Relaxed structures: Pm-3m CsCl(110) on I-42d CuInSe2(110)

2 cells of CsCl(110) on 1 of CuInSe2(110), with [1-1-1] along [1-11]; the film is strained by +0.3% and +0.0% in the plane and −0.1% along its normal. The learned potential PET-MAD placed the film on the substrate, for up to three pairs of terminations. DFT then relaxed up to 6 Å on each side of the interface, with the rest of the substrate held and the rest of the film rigid, and the same atoms of each slab alone.

The interface (14 Cl, 14 Cs, 11 Cu, 11 In and 22 Se atoms), relaxed in r2SCAN+rVV10:
72
Lattice="7.1032 0 0 -2.3901 6.689 0 0 0 56" pbc="T T F"
Se 2.552 0.927 7.273
Se 4.715 4.078 7.44
In -1.908 6.515 8.144
Cu 2.667 3.074 8.161
Cu 3.309 0.126 9.382
Se 1.193 4.343 9.485
In 5.916 3.265 9.587
Se 5.732 0.689 9.717
Se 2.285 0.762 11.486
In 2.359 3.377 11.609
Cu 4.705 6.684 11.592
Se 4.801 4.273 11.743
Se 5.988 0.937 13.534
In 3.552 0 13.657
Cu -1.195 3.345 13.657
Se 1.099 4.08 13.781
Se 4.65 4.08 15.579
In 0 0 15.703
Cu 2.357 3.345 15.703
Se 2.436 0.937 15.826
Se 1.241 4.282 17.625
Cu 3.552 0 17.749
In -1.195 3.345 17.749
Se 5.845 0.735 17.872
Se 2.294 0.735 19.671
Cu 0 0 19.794
In 2.357 3.345 19.794
Se 4.793 4.282 19.918
Se 5.988 0.937 21.716
In 3.552 0 21.84
Cu -1.195 3.345 21.84
Se 1.099 4.08 21.963
Se 4.638 4.078 23.737
Cu 2.337 3.355 23.912
In 4.7 6.682 23.878
Se 2.415 0.938 24.005
In -1.167 3.333 25.87
Se 1.253 4.296 25.859
Cu 3.387 0.009 26
Se 5.737 0.74 25.993
Cu -2.067 6.571 27.339
In 2.479 3.176 27.881
Se 2.383 0.649 28.048
Se 4.82 4.298 28.002
Cl 2.004 3.777 30.459
Cs 3.419 0.384 31.286
Cs 5.721 3.747 31.282
Cl 6.904 0.385 31.563
Cs 0.968 2.051 34.218
Cl 4.468 2.136 34.227
Cl -0.139 5.376 34.223
Cs 3.359 5.447 34.252
Cs 3.364 0.406 37.114
Cl 6.916 0.406 37.114
Cl 2.169 3.751 37.114
Cs 5.721 3.751 37.114
Cs 0.991 2.079 40.005
Cl 4.542 2.079 40.005
Cl -0.204 5.423 40.005
Cs 3.347 5.423 40.005
Cs 3.364 0.406 42.895
Cl 6.916 0.406 42.895
Cl 2.169 3.751 42.895
Cs 5.721 3.751 42.895
Cs 0.999 2.084 45.802
Cl 4.541 2.076 45.823
Cl -0.205 5.42 45.823
Cs 3.356 5.429 45.802
Cs 3.364 0.408 48.686
Cl 6.912 0.407 48.663
Cl 2.166 3.752 48.663
Cs 5.72 3.753 48.686

The strained slab of Pm-3m CsCl(110) alone (14 Cl and 14 Cs atoms), relaxed in r2SCAN+rVV10:
28
Lattice="7.1032 0 0 -2.3901 6.689 0 0 0 30.72" pbc="T T F"
Cs 3.363 0.401 6.682
Cl 6.907 0.41 6.699
Cl 2.166 3.751 6.694
Cs 5.713 3.752 6.669
Cl 4.539 2.081 9.545
Cl -0.197 5.421 9.544
Cs 0.99 2.077 9.552
Cs 3.357 5.419 9.563
Cs 3.362 0.402 12.479
Cl 6.913 0.402 12.479
Cl 2.167 3.747 12.479
Cs 5.718 3.747 12.479
Cs 0.988 2.074 15.369
Cl 4.54 2.074 15.369
Cl -0.207 5.419 15.369
Cs 3.345 5.419 15.369
Cs 3.362 0.402 18.259
Cl 6.913 0.402 18.259
Cl 2.167 3.747 18.259
Cs 5.718 3.747 18.259
Cs 0.997 2.08 21.167
Cl 4.539 2.072 21.187
Cl -0.208 5.416 21.187
Cs 3.353 5.424 21.167
Cl 6.91 0.403 24.028
Cl 2.163 3.748 24.028
Cs 3.361 0.404 24.051
Cs 5.718 3.748 24.051
